Relaxed crystal structures

Ni2InO4 (Fd-3m), relaxed in r2SCAN:
{"group": "Fd-3m", "origin": 2, "cell": {"a": 8.491}, "sites": [["Ni", "16c", 0, 0, 0], ["In", "8b", 0.375, 0.375, 0.375], ["O", "32e", 0.2349, 0.2349, 0.2349]]}

Ni7Ga4Si3 (R3), relaxed in r2SCAN:
{"group": "R3", "cell": {"a": 10.646, "c": 4.914}, "sites": [["Ga", "3a", 0, 0, 0], ["Ga", "9b", 0.4285, 0.1393, 0.0447], ["Si", "9b", 0.5697, 0.8493, 0.0367], ["Ni", "3a", 0, 0, 0.4905], ["Ni", "9b", 0.4291, 0.1582, 0.5471], ["Ni", "9b", 0.5842, 0.875, 0.5381]]}

Co2Ni2Ga3 (R3), relaxed in r2SCAN:
{"group": "R3", "cell": {"a": 10.723, "c": 4.971}, "sites": [["Co", "3a", 0, 0, 0], ["Ga", "9b", 0.4323, 0.1472, 0.013], ["Ga", "9b", 0.5694, 0.8574, 0.0002], ["Ni", "3a", 0, 0, 0.4944], ["Ni", "9b", 0.4254, 0.1397, 0.51], ["Co", "9b", 0.5709, 0.8535, 0.5066]]}

Ni7In4Sn3 (P6/m), relaxed in r2SCAN:
{"group": "P6/m", "cell": {"a": 13.713, "c": 4.378}, "sites": [["Sn", "1a", 0, 0, 0], ["Sn", "6j", 0.4268, 0.1407, 0], ["Sn", "2d", "1/3", "2/3", 0.5], ["In", "6k", 0.2388, 0.1887, 0.5], ["In", "6k", 0.4752, 0.381, 0.5], ["Ni", "3f", 0.5, 0, 0], ["Ni", "6j", 0.2134, 0.0695, 0], ["Ni", "6j", 0.3578, 0.2842, 0], ["Ni", "6j", 0.643, 0.2153, 0]]}

Ni7In4Ge3 (P6/m), relaxed in r2SCAN:
{"group": "P6/m", "cell": {"a": 13.204, "c": 4.394}, "sites": [["Ge", "1a", 0, 0, 0], ["Ge", "6j", 0.4202, 0.1301, 0], ["Ge", "2d", "1/3", "2/3", 0.5], ["In", "6k", 0.2463, 0.1836, 0.5], ["In", "6k", 0.4855, 0.3823, 0.5], ["Ni", "3f", 0.5, 0, 0], ["Ni", "6j", 0.2118, 0.0615, 0], ["Ni", "6j", 0.3668, 0.2779, 0], ["Ni", "6j", 0.6282, 0.215, 0]]}

Co4Ni3Sn7 (P6/mmm), relaxed in r2SCAN:
{"group": "P6/mmm", "cell": {"a": 5.24, "c": 29.657}, "sites": [["Ni", "3f", 0.5, 0, 0], ["Co", "6i", 0.5, 0, 0.1431], ["Ni", "6i", 0.5, 0, 0.2862], ["Co", "6i", 0.5, 0, 0.4292], ["Sn", "1a", 0, 0, 0], ["Sn", "2e", 0, 0, 0.1431], ["Sn", "2e", 0, 0, 0.2861], ["Sn", "2e", 0, 0, 0.4291], ["Sn", "4h", "1/3", "2/3", 0.0729], ["Sn", "4h", "1/3", "2/3", 0.2134], ["Sn", "4h", "1/3", "2/3", 0.359], ["Sn", "2d", "1/3", "2/3", 0.5]]}

Co5Ni2Sn6Sb (P6/mmm), relaxed in r2SCAN:
{"group": "P6/mmm", "cell": {"a": 5.263, "c": 29.533}, "sites": [["Co", "3f", 0.5, 0, 0], ["Co", "6i", 0.5, 0, 0.1426], ["Ni", "6i", 0.5, 0, 0.285], ["Co", "6i", 0.5, 0, 0.4284], ["Sb", "1a", 0, 0, 0], ["Sn", "2e", 0, 0, 0.1416], ["Sb", "2e", 0, 0, 0.3036], ["Sn", "2e", 0, 0, 0.4159], ["Sn", "4h", "1/3", "2/3", 0.0721], ["Sn", "4h", "1/3", "2/3", 0.213], ["Sn", "4h", "1/3", "2/3", 0.3572], ["Sn", "2d", "1/3", "2/3", 0.5]]}

Co5Ni2Sn6Sb (P6/mmm), no spin, relaxed in r2SCAN:
{"group": "P6/mmm", "cell": {"a": 5.253, "c": 29.381}, "sites": [["Co", "3f", 0.5, 0, 0], ["Co", "6i", 0.5, 0, 0.1429], ["Ni", "6i", 0.5, 0, 0.2861], ["Co", "6i", 0.5, 0, 0.4293], ["Sb", "1a", 0, 0, 0], ["Sn", "2e", 0, 0, 0.1421], ["Sb", "2e", 0, 0, 0.3036], ["Sn", "2e", 0, 0, 0.4211], ["Sn", "4h", "1/3", "2/3", 0.0722], ["Sn", "4h", "1/3", "2/3", 0.2136], ["Sn", "4h", "1/3", "2/3", 0.3594], ["Sn", "2d", "1/3", "2/3", 0.5]]}

Ni21In14Sn5Sb2 (P6/mmm), relaxed in r2SCAN:
{"group": "P6/mmm", "cell": {"a": 5.176, "c": 30.752}, "sites": [["Ni", "3f", 0.5, 0, 0], ["Ni", "6i", 0.5, 0, 0.1429], ["Ni", "6i", 0.5, 0, 0.2852], ["Ni", "6i", 0.5, 0, 0.4287], ["Sn", "1a", 0, 0, 0], ["Sn", "2e", 0, 0, 0.143], ["Sb", "2e", 0, 0, 0.291], ["Sn", "2e", 0, 0, 0.427], ["In", "4h", "1/3", "2/3", 0.0714], ["In", "4h", "1/3", "2/3", 0.214], ["In", "4h", "1/3", "2/3", 0.3574], ["In", "2d", "1/3", "2/3", 0.5]]}

Ni21Cd5In9Sb7 (P-6), relaxed in r2SCAN:
{"group": "P-6", "cell": {"a": 13.608, "c": 4.441}, "sites": [["Sb", "1a", 0, 0, 0], ["Sb", "3j", 0.4285, 0.1452, 0], ["Sb", "3j", 0.5711, 0.8566, 0], ["Cd", "1d", "1/3", "2/3", 0.5], ["Cd", "1f", "2/3", "1/3", 0.5], ["Cd", "3k", 0.2385, 0.1923, 0.5], ["In", "3k", 0.765, 0.8106, 0.5], ["In", "3k", 0.4766, 0.38, 0.5], ["In", "3k", 0.523, 0.6201, 0.5], ["Ni", "3j", 0.4992, 0.0006, 0], ["Ni", "3j", 0.2141, 0.0723, 0], ["Ni", "3j", 0.7855, 0.9276, 0], ["Ni", "3j", 0.3575, 0.2876, 0], ["Ni", "3j", 0.644, 0.7139, 0], ["Ni", "3j", 0.6415, 0.2137, 0], ["Ni", "3j", 0.3573, 0.7863, 0]]}

Ni3CdInS2 (R-3m), relaxed in r2SCANh:
{"group": "R-3m", "cell": {"a": 5.295, "c": 13.843}, "sites": [["Ni", "9d", 0.5, 0, 0.5], ["In", "3b", 0, 0, 0.5], ["Cd", "3a", 0, 0, 0], ["S", "6c", 0, 0, 0.2744]]}

Ni21Cd5In9Sb7 (P-6), relaxed in r2SCAN:
{"group": "P-6", "cell": {"a": 14.015, "c": 4.2}, "sites": [["Cd", "1a", 0, 0, 0], ["Cd", "3j", 0.4283, 0.1428, 0], ["In", "3j", 0.5696, 0.8556, 0], ["Cd", "1d", "1/3", "2/3", 0.5], ["Sb", "1f", "2/3", "1/3", 0.5], ["Sb", "3k", 0.2378, 0.1898, 0.5], ["In", "3k", 0.763, 0.809, 0.5], ["In", "3k", 0.4775, 0.3809, 0.5], ["Sb", "3k", 0.5238, 0.6192, 0.5], ["Ni", "3j", 0.4989, -0.0025, 0], ["Ni", "3j", 0.2147, 0.0737, 0], ["Ni", "3j", 0.7833, 0.9285, 0], ["Ni", "3j", 0.3552, 0.2869, 0], ["Ni", "3j", 0.6408, 0.7141, 0], ["Ni", "3j", 0.6429, 0.2156, 0], ["Ni", "3j", 0.3576, 0.7878, 0]]}

Ni21Cd5In9Sb7 (P3), relaxed in r2SCAN:
{"group": "P3", "cell": {"a": 11.7, "c": 5.441}, "sites": [["Sb", "1a", 0, 0, 0], ["Sb", "3d", 0.4315, 0.1426, 0.0758], ["Sb", "3d", 0.5637, 0.8518, 0.034], ["Cd", "1c", "2/3", "1/3", 0.4007], ["Cd", "3d", 0.0981, 0.4759, 0.4017], ["In", "3d", 0.2404, 0.187, 0.3888], ["Cd", "1b", "1/3", "2/3", 0.666], ["In", "3d", 0.7611, 0.8119, 0.6827], ["In", "3d", 0.905, 0.5171, 0.6816], ["Ni", "1a", 0, 0, 0.4717], ["Ni", "3d", 0.4228, 0.1455, 0.6046], ["Ni", "3d", 0.5808, 0.8672, 0.5286], ["Ni", "1c", "2/3", "1/3", 0.9], ["Ni", "3d", 0.0865, 0.4668, 0.9052], ["Ni", "3d", 0.2522, 0.2029, 0.8936], ["Ni", "1b", "1/3", "2/3", 0.1635], ["Ni", "3d", 0.7663, 0.8251, 0.1744], ["Ni", "3d", 0.9126, 0.5336, 0.1721]]}
